Relaxed structures from a DFT study of the etch step *OH + *OH → *O + H2O(g) (H2O forming from OH and a neighbouring OH; once the site has reacted with 2 HCl) on bare α-Al2O3(0001)

They can include metastable forms and reference structures, such as a clean host or a free molecule. Learned potentials proposed many of the starting structures, and made any amorphous part.

A slab (Al56ClHO84), relaxed in r2SCAN+rVV10 with the first 35 atoms held:
142
Lattice="12.5758 0 0 -6.2879 10.891 0 0 0 22.5" pbc="T T F"
Al 0.001 0 6
Al 8.085 1.556 6
Al 3.594 3.112 6
Al -0.897 4.668 6
Al 7.187 6.224 6
Al 2.696 7.78 6
Al -1.796 9.335 6
O 11.002 0.59 6.137
O 1.299 1.069 6.137
O 3.871 1.453 6.137
O 6.511 2.146 6.137
O 9.383 2.625 6.137
O -0.621 3.009 6.137
O 2.019 3.702 6.137
O 4.892 4.181 6.137
O 7.464 4.565 6.137
O -2.472 5.258 6.137
O 0.401 5.737 6.137
O 2.972 6.121 6.137
O 5.612 6.814 6.137
O -4.091 7.293 6.137
O -1.519 7.677 6.137
O 1.121 8.369 6.137
O 3.994 8.848 6.137
O 6.565 9.233 6.137
O -3.37 9.925 6.137
O -0.498 10.404 6.137
O 2.074 10.789 6.137
Al 5.391 1.038 7.002
Al 0.899 2.594 7.002
Al 8.984 4.149 7.002
Al 4.492 5.705 7.002
Al 0.001 7.261 7.002
Al -4.491 8.817 7.002
Al 3.594 10.373 7.002
Al 2.691 0.52 7.28
Al 10.783 2.075 7.286
Al 6.291 3.634 7.284
Al 1.795 5.188 7.285
Al -2.695 6.74 7.283
Al 5.39 8.298 7.283
Al 0.903 9.851 7.284
O 4.28 0.06 8.287
O 6.791 0.566 8.288
O 9.599 0.933 8.277
O -0.209 1.619 8.277
O 2.31 2.117 8.282
O 5.098 2.487 8.285
O 7.859 3.164 8.293
O 10.376 3.675 8.274
O 0.618 4.048 8.283
O 3.376 4.736 8.278
O 5.891 5.227 8.279
O 8.689 5.597 8.279
O -1.113 6.291 8.28
O 1.402 6.791 8.281
O 4.204 7.158 8.282
O 6.971 7.837 8.28
O -3.09 8.334 8.275
O -0.287 8.724 8.29
O 2.482 9.399 8.279
O 4.999 9.895 8.279
O -4.776 10.264 8.274
Al 0.006 0.001 9.172
Al 8.103 1.546 9.185
Al 3.586 3.129 9.163
Al -0.902 4.668 9.173
Al 7.183 6.217 9.178
Al 2.697 7.784 9.179
Al -1.805 9.32 9.176
Al 5.389 1.04 9.537
Al 0.889 2.602 9.616
Al 8.982 4.15 9.591
Al 4.49 5.718 9.591
Al 0.008 7.261 9.593
Al -4.503 8.8 9.576
Al 3.608 10.374 9.59
O -0.636 3.234 10.44
O -3.192 9.795 10.449
O 8.384 0.11 10.469
O 11.192 0.485 10.467
O 1.137 0.966 10.452
O 3.883 1.649 10.502
O 6.632 2.01 10.532
O 9.188 2.527 10.479
O 2.215 3.568 10.493
O 4.707 4.091 10.465
O 7.466 4.771 10.48
O -2.303 5.154 10.474
O 0.221 5.645 10.473
O 2.979 6.328 10.483
O 5.79 6.707 10.477
O 8.303 7.194 10.476
O -1.504 7.901 10.478
O 1.3 8.266 10.482
O 3.817 8.754 10.476
O 6.586 9.444 10.477
O -0.684 10.359 10.524
Al 2.678 0.466 11.37
Al 10.816 2.087 11.476
Al 6.286 3.65 11.497
Al 1.78 5.173 11.499
Al -2.691 6.74 11.476
Al 5.398 8.313 11.475
Al 0.932 9.851 11.498
Al 3.594 3.161 11.731
Al -0.882 4.659 11.749
Al 0.011 0.045 11.762
Al 8.121 1.557 11.78
Al 7.188 6.231 11.759
Al 2.704 7.773 11.759
Al -1.796 9.337 11.78
Al 5.429 1.042 12.375
O 4.066 0.022 12.578
O 6.997 0.44 12.614
O 9.638 1.141 12.627
O -0.356 1.575 12.574
O 5.082 2.695 12.604
O 7.692 3.089 12.622
O -2.014 3.568 12.623
O 0.628 4.219 12.588
O 3.198 4.647 12.634
O 6.062 5.127 12.631
O 8.706 5.812 12.625
O -1.293 6.195 12.613
O 1.576 6.675 12.63
O 4.225 7.373 12.628
O 6.791 7.757 12.625
O -2.925 8.239 12.625
O -0.272 8.919 12.628
O 2.324 9.302 12.629
O 5.191 9.801 12.622
O -4.744 10.495 12.604
O 2.418 2.04 12.711
Al 8.991 4.157 12.799
Al 4.491 5.718 12.817
Al 0.003 7.259 12.804
Al -4.498 8.832 12.791
Al 3.616 10.376 12.815
Al 0.755 2.664 13.314
H 2.861 1.617 13.464
Cl 0.958 2.539 15.421

A slab (Al56ClHO84), relaxed in r2SCAN+rVV10 with the first 35 atoms held:
142
Lattice="12.5758 0 0 -6.2879 10.891 0 0 0 22.5" pbc="T T F"
Al 0.001 0 6
Al 8.085 1.556 6
Al 3.594 3.112 6
Al -0.897 4.668 6
Al 7.187 6.224 6
Al 2.696 7.78 6
Al -1.796 9.335 6
O 11.002 0.59 6.137
O 1.299 1.069 6.137
O 3.871 1.453 6.137
O 6.511 2.146 6.137
O 9.383 2.625 6.137
O -0.621 3.009 6.137
O 2.019 3.702 6.137
O 4.892 4.181 6.137
O 7.464 4.565 6.137
O -2.472 5.258 6.137
O 0.401 5.737 6.137
O 2.972 6.121 6.137
O 5.612 6.814 6.137
O -4.091 7.293 6.137
O -1.519 7.677 6.137
O 1.121 8.369 6.137
O 3.994 8.848 6.137
O 6.565 9.233 6.137
O -3.37 9.925 6.137
O -0.498 10.404 6.137
O 2.074 10.789 6.137
Al 5.391 1.038 7.002
Al 0.899 2.594 7.002
Al 8.984 4.149 7.002
Al 4.492 5.705 7.002
Al 0.001 7.261 7.002
Al -4.491 8.817 7.002
Al 3.594 10.373 7.002
Al 2.701 0.511 7.279
Al 10.772 2.076 7.285
Al 6.295 3.63 7.284
Al 1.799 5.194 7.283
Al -2.694 6.744 7.285
Al 5.387 8.296 7.284
Al 0.898 9.857 7.289
O 4.271 0.067 8.276
O 6.795 0.561 8.277
O 9.598 0.934 8.278
O -0.207 1.612 8.286
O 2.3 2.13 8.279
O 5.114 2.488 8.269
O 7.885 3.179 8.274
O 10.41 3.672 8.299
O 0.61 4.044 8.293
O 3.357 4.713 8.3
O 5.886 5.227 8.281
O 8.7 5.601 8.283
O -1.114 6.291 8.276
O 1.401 6.781 8.28
O 4.195 7.148 8.284
O 6.968 7.845 8.283
O -3.095 8.345 8.274
O -0.286 8.709 8.273
O 2.48 9.396 8.282
O 4.988 9.887 8.276
O -4.791 10.288 8.295
Al 8.087 1.561 9.182
Al 3.635 3.091 9.156
Al -0.896 4.705 9.196
Al 7.185 6.217 9.178
Al 2.686 7.78 9.184
Al -1.789 9.336 9.173
Al 6.251 10.87 9.184
Al 0.902 2.591 9.481
Al 5.409 1.03 9.625
Al 8.987 4.145 9.599
Al 4.481 5.714 9.596
Al 0 7.279 9.599
Al -4.495 8.812 9.582
Al 3.576 10.37 9.596
O 3.848 1.686 10.44
O 6.706 2.056 10.442
O -3.2 9.813 10.447
O -0.686 10.286 10.444
O 8.367 0.109 10.475
O 11.178 0.47 10.466
O 9.21 2.528 10.48
O -0.532 3.17 10.549
O 4.681 4.081 10.459
O 7.469 4.774 10.477
O -2.279 5.142 10.483
O 0.208 5.654 10.477
O 2.966 6.32 10.491
O 5.783 6.709 10.476
O 8.298 7.2 10.472
O -1.517 7.89 10.475
O 1.297 8.265 10.484
O 3.81 8.748 10.478
O 6.582 9.469 10.485
O 1.141 1.071 10.553
O 2.096 3.513 10.618
Al 2.756 0.469 11.406
Al 10.738 2.056 11.521
Al 6.291 3.6 11.495
Al 1.779 5.222 11.544
Al -2.696 6.773 11.479
Al 5.382 8.301 11.483
Al 0.879 9.888 11.496
Al 12.56 0.004 11.8
Al 8.041 1.548 11.772
Al 3.67 3.128 11.75
Al -0.917 4.715 11.813
Al 7.182 6.225 11.754
Al 2.688 7.797 11.764
Al -1.777 9.381 11.77
Al 0.815 2.652 12.045
O 4.114 0.046 12.555
O 6.909 0.463 12.589
O 9.576 1.135 12.638
O -0.396 1.548 12.586
O 2.421 2.034 12.648
O 5.127 2.64 12.583
O 7.685 3.087 12.628
O -2.041 3.577 12.62
O 0.612 4.267 12.611
O 3.212 4.632 12.627
O 6.059 5.116 12.615
O 8.706 5.821 12.62
O -1.308 6.236 12.648
O 4.211 7.364 12.629
O 6.791 7.763 12.617
O -2.917 8.263 12.612
O -0.28 8.937 12.636
O 2.29 9.314 12.631
O 5.152 9.785 12.641
O -4.745 10.496 12.611
O 1.57 6.7 12.655
Al 8.967 4.162 12.817
Al 4.495 5.712 12.829
Al -0.003 7.29 12.84
Al -4.49 8.834 12.803
Al 3.578 10.378 12.839
Al 5.403 1.035 13.246
H 2.555 1.718 13.551
Cl 5.182 1.067 15.371

A slab (Al56ClHO84), relaxed in r2SCAN+rVV10 with the first 35 atoms held:
142
Lattice="12.5758 0 0 -6.2879 10.891 0 0 0 22.5" pbc="T T F"
Al 0.001 0 6
Al 8.085 1.556 6
Al 3.594 3.112 6
Al -0.897 4.668 6
Al 7.187 6.224 6
Al 2.696 7.78 6
Al -1.796 9.335 6
O 11.002 0.59 6.137
O 1.299 1.069 6.137
O 3.871 1.453 6.137
O 6.511 2.146 6.137
O 9.383 2.625 6.137
O -0.621 3.009 6.137
O 2.019 3.702 6.137
O 4.892 4.181 6.137
O 7.464 4.565 6.137
O -2.472 5.258 6.137
O 0.401 5.737 6.137
O 2.972 6.121 6.137
O 5.612 6.814 6.137
O -4.091 7.293 6.137
O -1.519 7.677 6.137
O 1.121 8.369 6.137
O 3.994 8.848 6.137
O 6.565 9.233 6.137
O -3.37 9.925 6.137
O -0.498 10.404 6.137
O 2.074 10.789 6.137
Al 5.391 1.038 7.002
Al 0.899 2.594 7.002
Al 8.984 4.149 7.002
Al 4.492 5.705 7.002
Al 0.001 7.261 7.002
Al -4.491 8.817 7.002
Al 3.594 10.373 7.002
Al 2.692 0.52 7.28
Al 10.782 2.075 7.285
Al 6.291 3.632 7.284
Al 1.795 5.188 7.284
Al -2.694 6.74 7.283
Al 5.39 8.299 7.283
Al 0.902 9.853 7.284
O 4.28 0.061 8.287
O 6.791 0.565 8.286
O 9.597 0.934 8.278
O -0.211 1.618 8.277
O 2.307 2.117 8.28
O 5.099 2.487 8.285
O 7.862 3.168 8.288
O 10.377 3.676 8.274
O 0.618 4.048 8.282
O 3.376 4.735 8.279
O 5.891 5.227 8.28
O 8.691 5.599 8.28
O -1.112 6.29 8.28
O 1.403 6.79 8.281
O 4.205 7.158 8.282
O 6.971 7.838 8.28
O -3.089 8.335 8.276
O -0.286 8.721 8.287
O 2.482 9.399 8.28
O 4.998 9.895 8.279
O -4.776 10.264 8.275
Al 0.004 0 9.171
Al 8.097 1.551 9.181
Al 3.585 3.125 9.16
Al -0.9 4.667 9.173
Al 7.184 6.218 9.178
Al 2.697 7.782 9.179
Al -1.798 9.323 9.174
Al 5.391 1.04 9.556
Al 0.888 2.603 9.615
Al 8.984 4.152 9.589
Al 4.49 5.715 9.589
Al 0.007 7.259 9.59
Al -4.5 8.801 9.575
Al 3.605 10.375 9.588
O -0.635 3.235 10.441
O 8.381 0.109 10.47
O 11.19 0.484 10.467
O 1.134 0.967 10.451
O 3.873 1.654 10.496
O 6.652 2.02 10.513
O 9.193 2.53 10.477
O 2.213 3.57 10.492
O 4.708 4.088 10.468
O 7.469 4.772 10.478
O -2.303 5.154 10.475
O 0.221 5.645 10.473
O 2.981 6.326 10.483
O 5.79 6.706 10.478
O 8.302 7.196 10.477
O -1.504 7.897 10.478
O 1.299 8.264 10.48
O 3.816 8.754 10.476
O 6.587 9.444 10.478
O -3.191 9.798 10.452
O -0.683 10.343 10.512
Al 2.678 0.471 11.364
Al 10.814 2.088 11.474
Al 6.289 3.645 11.487
Al 1.78 5.172 11.499
Al -2.691 6.741 11.476
Al 5.398 8.313 11.475
Al 0.926 9.851 11.487
Al 3.593 3.156 11.726
Al -0.883 4.66 11.749
Al 0.011 0.045 11.762
Al 8.118 1.559 11.767
Al 7.187 6.23 11.759
Al 2.703 7.774 11.759
Al -1.794 9.337 11.771
Al 5.427 1.038 12.519
O 4.065 0.017 12.591
O 7.001 0.441 12.62
O 9.633 1.143 12.622
O -0.36 1.574 12.575
O 5.08 2.695 12.614
O 7.689 3.086 12.621
O -2.014 3.568 12.624
O 0.626 4.221 12.59
O 3.199 4.643 12.632
O 6.061 5.122 12.626
O 8.706 5.811 12.625
O -1.293 6.196 12.613
O 1.576 6.675 12.629
O 4.224 7.372 12.628
O 6.791 7.756 12.625
O -2.923 8.241 12.623
O -0.273 8.923 12.628
O 2.32 9.304 12.624
O 5.19 9.802 12.621
O -4.742 10.497 12.602
O 2.412 2.039 12.708
Al 8.989 4.154 12.792
Al 4.491 5.717 12.805
Al 0.002 7.262 12.796
Al -4.497 8.832 12.78
Al 3.614 10.377 12.802
Al 0.75 2.665 13.312
H 2.835 1.612 13.469
Cl 0.969 2.531 15.417

A slab (Al56Cl2H2O84), relaxed in r2SCAN+rVV10 with the first 35 atoms held:
144
Lattice="12.5758 0 0 -6.2879 10.891 0 0 0 22.5" pbc="T T F"
Al 0.001 0 6
Al 8.085 1.556 6
Al 3.594 3.112 6
Al -0.897 4.668 6
Al 7.187 6.224 6
Al 2.696 7.78 6
Al -1.796 9.335 6
O 11.002 0.59 6.137
O 1.299 1.069 6.137
O 3.871 1.453 6.137
O 6.511 2.146 6.137
O 9.383 2.625 6.137
O -0.621 3.009 6.137
O 2.019 3.702 6.137
O 4.892 4.181 6.137
O 7.464 4.565 6.137
O -2.472 5.258 6.137
O 0.401 5.737 6.137
O 2.972 6.121 6.137
O 5.612 6.814 6.137
O -4.091 7.293 6.137
O -1.519 7.677 6.137
O 1.121 8.369 6.137
O 3.994 8.848 6.137
O 6.565 9.233 6.137
O -3.37 9.925 6.137
O -0.498 10.404 6.137
O 2.074 10.789 6.137
Al 5.391 1.038 7.002
Al 0.899 2.594 7.002
Al 8.984 4.149 7.002
Al 4.492 5.705 7.002
Al 0.001 7.261 7.002
Al -4.491 8.817 7.002
Al 3.594 10.373 7.002
Al 2.686 0.518 7.279
Al 10.787 2.074 7.285
Al 6.294 3.64 7.279
Al 1.793 5.193 7.285
Al -2.695 6.738 7.284
Al 5.388 8.297 7.288
Al 0.905 9.846 7.285
O 4.28 0.061 8.298
O 6.793 0.574 8.291
O 9.608 0.932 8.274
O -0.201 1.615 8.28
O 2.327 2.108 8.295
O 5.088 2.482 8.282
O 7.854 3.15 8.297
O 10.377 3.671 8.276
O 0.621 4.043 8.282
O 3.372 4.743 8.271
O 5.89 5.22 8.276
O 8.691 5.594 8.272
O -1.114 6.293 8.282
O 1.392 6.798 8.275
O 4.202 7.16 8.279
O 6.975 7.842 8.272
O -3.094 8.332 8.273
O -0.296 8.738 8.3
O 2.479 9.402 8.28
O 4.999 9.894 8.279
O -4.774 10.266 8.275
Al 3.581 3.162 9.144
Al 8.133 1.534 9.182
Al -0.893 4.671 9.178
Al 7.183 6.225 9.173
Al 2.691 7.781 9.187
Al -1.826 9.305 9.186
Al -6.282 10.882 9.179
Al 5.388 1.043 9.475
Al 0.885 2.589 9.623
Al 8.995 4.15 9.585
Al 4.487 5.734 9.627
Al 0.009 7.263 9.606
Al -4.514 8.795 9.59
Al 3.611 10.36 9.601
O -0.641 3.227 10.441
O 4.704 4.047 10.439
O 7.476 4.771 10.443
O 5.812 6.714 10.445
O 8.378 0.116 10.466
O 11.192 0.486 10.469
O 1.151 0.959 10.465
O 9.163 2.522 10.485
O 2.222 3.55 10.479
O -2.302 5.152 10.47
O 0.221 5.64 10.475
O 2.951 6.333 10.451
O 8.301 7.189 10.475
O -1.509 7.913 10.485
O 1.294 8.273 10.487
O 3.813 8.749 10.475
O 6.578 9.443 10.483
O -3.194 9.791 10.453
O 3.965 1.626 10.622
O 6.557 2.004 10.577
O -0.685 10.416 10.566
Al 2.667 0.439 11.418
Al 6.311 3.716 11.4
Al 10.812 2.078 11.485
Al 1.804 5.189 11.524
Al -2.713 6.726 11.479
Al 5.378 8.279 11.497
Al 0.952 9.83 11.533
Al 3.554 3.207 11.725
Al 0.002 0.028 11.77
Al 8.111 1.542 11.807
Al -0.879 4.653 11.751
Al 7.14 6.224 11.772
Al 2.731 7.742 11.778
Al -1.817 9.307 11.819
Al 5.411 0.948 12.021
O 5.989 5.095 12.549
O 4.065 0.002 12.588
O 6.956 0.443 12.596
O 9.631 1.128 12.641
O -0.356 1.569 12.574
O 7.657 3.094 12.61
O -2.031 3.563 12.618
O 0.634 4.207 12.582
O 3.241 4.679 12.596
O 8.678 5.794 12.613
O -1.303 6.187 12.613
O 1.57 6.672 12.638
O 4.24 7.315 12.592
O 6.78 7.744 12.638
O -2.949 8.215 12.644
O -0.276 8.899 12.632
O 2.334 9.288 12.641
O 5.185 9.791 12.631
O -4.758 10.478 12.627
O 2.427 2.042 12.724
O 5.082 2.63 12.667
Al 8.972 4.147 12.821
Al -0.002 7.243 12.838
Al -4.516 8.814 12.848
Al 3.618 10.363 12.866
Al 0.752 2.658 13.33
Al 4.496 5.726 13.258
H 2.867 1.608 13.474
H 5.345 2.942 13.544
Cl 0.936 2.511 15.426
Cl 4.611 5.503 15.371

A slab (Al56Cl2H2O84), relaxed in r2SCAN+rVV10 with the first 35 atoms held:
144
Lattice="12.5758 0 0 -6.2879 10.891 0 0 0 22.5" pbc="T T F"
Al 0.001 0 6
Al 8.085 1.556 6
Al 3.594 3.112 6
Al -0.897 4.668 6
Al 7.187 6.224 6
Al 2.696 7.78 6
Al -1.796 9.335 6
O 11.002 0.59 6.137
O 1.299 1.069 6.137
O 3.871 1.453 6.137
O 6.511 2.146 6.137
O 9.383 2.625 6.137
O -0.621 3.009 6.137
O 2.019 3.702 6.137
O 4.892 4.181 6.137
O 7.464 4.565 6.137
O -2.472 5.258 6.137
O 0.401 5.737 6.137
O 2.972 6.121 6.137
O 5.612 6.814 6.137
O -4.091 7.293 6.137
O -1.519 7.677 6.137
O 1.121 8.369 6.137
O 3.994 8.848 6.137
O 6.565 9.233 6.137
O -3.37 9.925 6.137
O -0.498 10.404 6.137
O 2.074 10.789 6.137
Al 5.391 1.038 7.002
Al 0.899 2.594 7.002
Al 8.984 4.149 7.002
Al 4.492 5.705 7.002
Al 0.001 7.261 7.002
Al -4.491 8.817 7.002
Al 3.594 10.373 7.002
Al 2.694 0.517 7.282
Al 10.782 2.075 7.284
Al 6.291 3.628 7.281
Al 1.793 5.188 7.285
Al -2.692 6.741 7.281
Al 5.389 8.302 7.282
Al 0.9 9.855 7.284
O 4.272 0.068 8.288
O 6.789 0.565 8.279
O 9.595 0.938 8.277
O -0.212 1.618 8.28
O 2.3 2.113 8.278
O 5.096 2.492 8.286
O 7.869 3.178 8.276
O 10.383 3.678 8.272
O 0.62 4.046 8.282
O 3.38 4.731 8.288
O 5.89 5.229 8.289
O 8.697 5.604 8.275
O -1.108 6.285 8.278
O 1.412 6.784 8.288
O 4.203 7.154 8.288
O 6.965 7.837 8.284
O -3.091 8.335 8.277
O -0.283 8.707 8.274
O 2.48 9.401 8.279
O 4.995 9.895 8.278
O -4.781 10.262 8.276
Al 3.58 3.105 9.147
Al 8.087 1.561 9.17
Al -0.893 4.668 9.175
Al 7.195 6.225 9.173
Al 2.696 7.792 9.182
Al -1.787 9.325 9.166
Al -6.288 10.89 9.175
Al 5.391 1.026 9.611
Al 0.88 2.596 9.617
Al 9.006 4.153 9.576
Al 4.488 5.71 9.568
Al 0.003 7.256 9.592
Al -4.499 8.809 9.579
Al 3.594 10.385 9.589
O -0.64 3.235 10.443
O -3.194 9.803 10.45
O -0.687 10.286 10.449
O 8.363 0.118 10.463
O 11.184 0.488 10.466
O 1.138 0.966 10.46
O 3.868 1.684 10.509
O 6.677 2.055 10.456
O 9.189 2.541 10.478
O 2.205 3.571 10.488
O 4.717 4.072 10.492
O 7.483 4.787 10.451
O -2.301 5.157 10.475
O 0.223 5.641 10.474
O 3.006 6.306 10.519
O 5.767 6.69 10.506
O 8.289 7.196 10.478
O -1.51 7.882 10.475
O 1.299 8.257 10.48
O 3.806 8.76 10.47
O 6.58 9.444 10.48
Al 2.701 0.468 11.381
Al 6.343 3.645 11.356
Al 10.792 2.087 11.473
Al 1.769 5.165 11.509
Al -2.691 6.745 11.475
Al 5.387 8.337 11.483
Al 0.886 9.876 11.469
Al 3.558 3.119 11.703
Al -1.792 9.357 11.749
Al 0.012 0.054 11.765
Al 8.061 1.551 11.756
Al -0.89 4.66 11.753
Al 7.183 6.231 11.769
Al 2.681 7.803 11.766
O 4.091 0.029 12.565
O 6.925 0.458 12.575
O 9.593 1.155 12.616
O -0.378 1.577 12.577
O 7.65 3.095 12.602
O -2.023 3.568 12.628
O 0.621 4.218 12.594
O 3.218 4.605 12.631
O 6.032 5.069 12.591
Al 4.47 5.747 12.596
O 8.695 5.799 12.623
O -1.296 6.196 12.616
O 1.57 6.676 12.629
O 4.21 7.409 12.627
O 6.784 7.755 12.63
O -2.925 8.246 12.609
O -0.286 8.931 12.633
O 2.294 9.332 12.618
O 5.175 9.821 12.621
O -4.743 10.496 12.607
O 2.403 2.034 12.728
O 5.083 2.614 12.716
Al 8.976 4.141 12.79
Al -0.006 7.268 12.807
Al -4.498 8.831 12.798
Al 3.596 10.395 12.815
Al 5.426 0.857 13.29
Al 0.728 2.665 13.327
H 2.798 1.602 13.504
H 5.26 3.196 13.471
Cl 5.274 1.104 15.387
Cl 0.936 2.532 15.425

A slab (Al56Cl2O83), relaxed in r2SCAN+rVV10 with the first 35 atoms held:
141
Lattice="12.5758 0 0 -6.2879 10.891 0 0 0 22.5" pbc="T T F"
Al 0 0 6
Al 8.09 1.56 6
Al 3.59 3.11 6
Al -0.9 4.67 6
Al 7.19 6.22 6
Al 2.7 7.78 6
Al -1.8 9.34 6
O 11 0.59 6.14
O 1.3 1.07 6.14
O 3.87 1.45 6.14
O 6.51 2.15 6.14
O 9.38 2.62 6.14
O -0.62 3.01 6.14
O 2.02 3.7 6.14
O 4.89 4.18 6.14
O 7.46 4.57 6.14
O -2.47 5.26 6.14
O 0.4 5.74 6.14
O 2.97 6.12 6.14
O 5.61 6.81 6.14
O -4.09 7.29 6.14
O -1.52 7.68 6.14
O 1.12 8.37 6.14
O 3.99 8.85 6.14
O 6.57 9.23 6.14
O -3.37 9.93 6.14
O -0.5 10.4 6.14
O 2.07 10.79 6.14
Al 5.39 1.04 7
Al 0.9 2.59 7
Al 8.98 4.15 7
Al 4.49 5.71 7
Al 0 7.26 7
Al -4.49 8.82 7
Al 3.59 10.37 7
Al 2.693 0.517 7.29
Al 10.781 2.072 7.287
Al 6.286 3.634 7.283
Al 1.793 5.188 7.289
Al -2.694 6.743 7.285
Al 5.39 8.298 7.29
Al 0.898 9.855 7.287
O 4.269 0.074 8.293
O 6.786 0.562 8.287
O 9.597 0.936 8.279
O -0.212 1.613 8.289
O 2.301 2.106 8.284
O 5.098 2.482 8.277
O 7.87 3.175 8.275
O 10.387 3.672 8.281
O 0.606 4.039 8.279
O 3.378 4.731 8.281
O 5.888 5.224 8.286
O 8.702 5.607 8.267
O -1.115 6.284 8.287
O 1.392 6.785 8.281
O 4.2 7.159 8.279
O 6.975 7.852 8.274
O -3.086 8.342 8.283
O -0.292 8.705 8.275
O 2.474 9.396 8.284
O 4.995 9.897 8.285
O -4.78 10.271 8.287
Al 3.593 3.108 9.12
Al -1.792 9.338 9.143
Al 8.091 1.561 9.17
Al -0.891 4.666 9.186
Al 7.191 6.244 9.165
Al 2.69 7.775 9.179
Al -6.285 10.885 9.193
Al 5.38 1.025 9.632
Al 0.873 2.577 9.595
Al 9.014 4.151 9.567
Al 4.481 5.722 9.62
Al -0.01 7.244 9.585
Al -4.501 8.821 9.598
Al 3.602 10.371 9.584
O 8.361 0.12 10.445
O 2.164 3.604 10.436
O 7.503 4.8 10.411
O 2.942 6.334 10.447
O 5.802 6.709 10.444
O -0.687 10.26 10.445
O 11.171 0.483 10.485
O 1.128 0.981 10.511
O 6.658 2.055 10.472
O 9.169 2.539 10.484
O -0.635 3.212 10.483
O 4.707 4.015 10.457
O -2.299 5.147 10.476
O 0.207 5.634 10.486
O 8.293 7.201 10.476
O -1.504 7.869 10.509
O 1.255 8.254 10.493
O 3.79 8.752 10.473
O 6.568 9.441 10.493
O -3.201 9.827 10.468
O 3.904 1.685 10.559
Al 6.364 3.718 11.264
Al 0.927 9.874 11.363
Al 10.748 2.068 11.488
Al 1.795 5.211 11.497
Al -2.737 6.71 11.485
Al 5.359 8.268 11.5
Al 2.753 0.518 11.569
Al 3.458 3.166 11.634
Al -1.873 9.309 11.674
Al 7.994 1.539 11.782
Al -0.916 4.655 11.773
Al 7.115 6.214 11.773
Al 2.716 7.746 11.775
Al 6.287 10.889 11.771
O 5.96 5.025 12.498
O 6.911 0.396 12.571
O 9.551 1.132 12.619
O -0.403 1.53 12.642
O 7.56 3.078 12.591
O 10.501 3.559 12.627
O 0.62 4.23 12.619
O 3.246 4.63 12.567
O 8.651 5.764 12.609
O -1.315 6.193 12.631
O 1.539 6.683 12.629
O 4.221 7.285 12.575
O 6.765 7.733 12.644
O -2.954 8.206 12.607
O 2.268 9.294 12.593
O 5.142 9.784 12.625
O -2.143 10.805 12.646
O 2.521 2.037 12.657
O -4.764 10.472 12.653
Al 0.911 2.578 12.842
Al 8.906 4.105 12.81
Al -0.032 7.278 12.794
Al -4.52 8.804 12.832
O -0.359 8.976 12.757
Al 3.564 10.365 12.81
Al 4.492 5.682 13.24
Al -0.657 10.677 13.534
Cl 4.571 5.639 15.36
Cl -0.618 10.746 15.62
